Relaxed surfaces of ZrMn3Pd12 (P4/mmm)

Miller indices refer to the conventional cell with roughly a = 4.0 Å, c = 15.7 Å. A slab's termination, or an adsorbate's site, needn't be the most stable one. Unless it was free, the lattice is the bulk crystal's, which may come from another functional.

A (001) slab with Pd5Zr beyond the crystal's formula (6 Mn, 29 Pd and 3 Zr atoms), relaxed in r2SCAN:
38
Lattice="3.9357 0 0 0 3.9357 0 0 0 50.3336" pbc="T T F"
Pd 1.968 0 7.568
Pd 0 1.968 7.568
Zr 0 0 9.508
Pd 1.968 1.968 9.509
Pd 1.968 0 11.527
Pd 0 1.968 11.527
Mn 0 0 13.506
Pd 1.968 1.968 13.468
Pd 1.968 0 15.417
Pd 0 1.968 15.417
Mn 0 0 17.341
Pd 1.968 1.968 17.343
Pd 1.968 0 19.267
Pd 0 1.968 19.267
Mn 0 0 21.178
Pd 1.968 1.968 21.215
Pd 1.968 0 23.163
Pd 0 1.968 23.163
Zr 0 0 25.167
Pd 1.968 1.968 25.167
Pd 1.968 0 27.171
Pd 0 1.968 27.171
Pd 1.968 1.968 29.119
Mn 0 0 29.156
Pd 1.968 0 31.067
Pd 0 1.968 31.067
Mn 0 0 32.993
Pd 1.968 1.968 32.991
Pd 1.968 0 34.916
Pd 0 1.968 34.916
Mn 0 0 36.827
Pd 1.968 1.968 36.866
Pd 1.968 0 38.806
Pd 0 1.968 38.806
Zr 0 0 40.825
Pd 1.968 1.968 40.825
Pd 1.968 0 42.766
Pd 0 1.968 42.766

A (001) slab with Pd9Zr beyond the crystal's formula (6 Mn, 33 Pd and 3 Zr atoms), relaxed in r2SCAN:
42
Lattice="3.9357 0 0 0 3.9357 0 0 0 54.3035" pbc="T T F"
Pd 0 0 7.525
Pd 1.968 1.968 7.547
Pd 1.968 0 9.509
Pd 0 1.968 9.509
Zr 0 0 11.473
Pd 1.968 1.968 11.496
Pd 1.968 0 13.494
Pd 0 1.968 13.494
Pd 1.968 1.968 15.438
Mn 0 0 15.474
Pd 1.968 0 17.389
Pd 0 1.968 17.389
Mn 0 0 19.317
Pd 1.968 1.968 19.314
Pd 1.968 0 21.242
Pd 0 1.968 21.242
Mn 0 0 23.156
Pd 1.968 1.968 23.195
Pd 1.968 0 25.145
Pd 0 1.968 25.145
Zr 0 0 27.152
Pd 1.968 1.968 27.152
Pd 1.968 0 29.158
Pd 0 1.968 29.158
Mn 0 0 31.147
Pd 1.968 1.968 31.109
Pd 1.968 0 33.061
Pd 0 1.968 33.061
Mn 0 0 34.987
Pd 1.968 1.968 34.99
Pd 1.968 0 36.915
Pd 0 1.968 36.915
Mn 0 0 38.829
Pd 1.968 1.968 38.866
Pd 1.968 0 40.81
Pd 0 1.968 40.81
Zr 0 0 42.83
Pd 1.968 1.968 42.808
Pd 1.968 0 44.794
Pd 0 1.968 44.794
Pd 0 0 46.779
Pd 1.968 1.968 46.756

A (001) slab with Mn2Pd11Zr beyond the crystal's formula (8 Mn, 35 Pd and 3 Zr atoms), relaxed in r2SCAN:
46
Lattice="3.9357 0 0 0 3.9357 0 0 0 58.131" pbc="T T F"
Pd 1.968 0 7.559
Pd 0 1.968 7.559
Mn 0 0 9.393
Pd 1.968 1.968 9.47
Pd 1.968 0 11.404
Pd 0 1.968 11.404
Zr 0 0 13.413
Pd 1.968 1.968 13.396
Pd 1.968 0 15.407
Pd 0 1.968 15.407
Mn 0 0 17.399
Pd 1.968 1.968 17.36
Pd 1.968 0 19.309
Pd 0 1.968 19.309
Mn 0 0 21.235
Pd 1.968 1.968 21.235
Pd 1.968 0 23.161
Pd 0 1.968 23.161
Mn 0 0 25.073
Pd 1.968 1.968 25.111
Pd 1.968 0 27.06
Pd 0 1.968 27.06
Zr 0 0 29.065
Pd 1.968 1.968 29.065
Pd 1.968 0 31.071
Pd 0 1.968 31.071
Pd 1.968 1.968 33.02
Mn 0 0 33.058
Pd 1.968 0 34.97
Pd 0 1.968 34.97
Mn 0 0 36.896
Pd 1.968 1.968 36.896
Pd 1.968 0 38.822
Pd 0 1.968 38.822
Mn 0 0 40.732
Pd 1.968 1.968 40.771
Pd 1.968 0 42.723
Pd 0 1.968 42.723
Zr 0 0 44.719
Pd 1.968 1.968 44.735
Pd 1.968 0 46.726
Pd 0 1.968 46.726
Mn 0 0 48.739
Pd 1.968 1.968 48.661
Pd 1.968 0 50.572
Pd 0 1.968 50.572

A (001) slab with Mn3Pd11 beyond the crystal's formula (9 Mn, 35 Pd and 2 Zr atoms, net moment 15.5 μB), relaxed in r2SCAN:
46
Lattice="3.9357 0 0 0 3.9357 0 0 0 57.968" pbc="T T F"
Pd 1.968 0 7.61
Pd 0 1.968 7.61
Mn 0 0 9.461
Pd 1.968 1.968 9.501
Pd 1.968 0 11.414
Pd 0 1.968 11.414
Mn 0 0 13.349
Pd 1.968 1.968 13.324
Pd 1.968 0 15.261
Pd 0 1.968 15.261
Mn 0 0 17.172
Pd 1.968 1.968 17.21
Pd 1.968 0 19.157
Pd 0 1.968 19.157
Zr 0 0 21.162
Pd 1.968 1.968 21.161
Pd 1.968 0 23.166
Pd 0 1.968 23.166
Pd 1.968 1.968 25.112
Mn 0 0 25.15
Pd 1.968 0 27.06
Pd 0 1.968 27.06
Mn 0 0 28.984
Pd 1.968 1.968 28.984
Pd 1.968 0 30.908
Pd 0 1.968 30.908
Mn 0 0 32.818
Pd 1.968 1.968 32.856
Pd 1.968 0 34.802
Pd 0 1.968 34.802
Zr 0 0 36.806
Pd 1.968 1.968 36.807
Pd 1.968 0 38.811
Pd 0 1.968 38.811
Mn 0 0 40.796
Pd 1.968 1.968 40.758
Pd 1.968 0 42.707
Pd 0 1.968 42.707
Mn 0 0 44.619
Pd 1.968 1.968 44.644
Pd 1.968 0 46.554
Pd 0 1.968 46.554
Mn 0 0 48.507
Pd 1.968 1.968 48.467
Pd 1.968 0 50.358
Pd 0 1.968 50.358
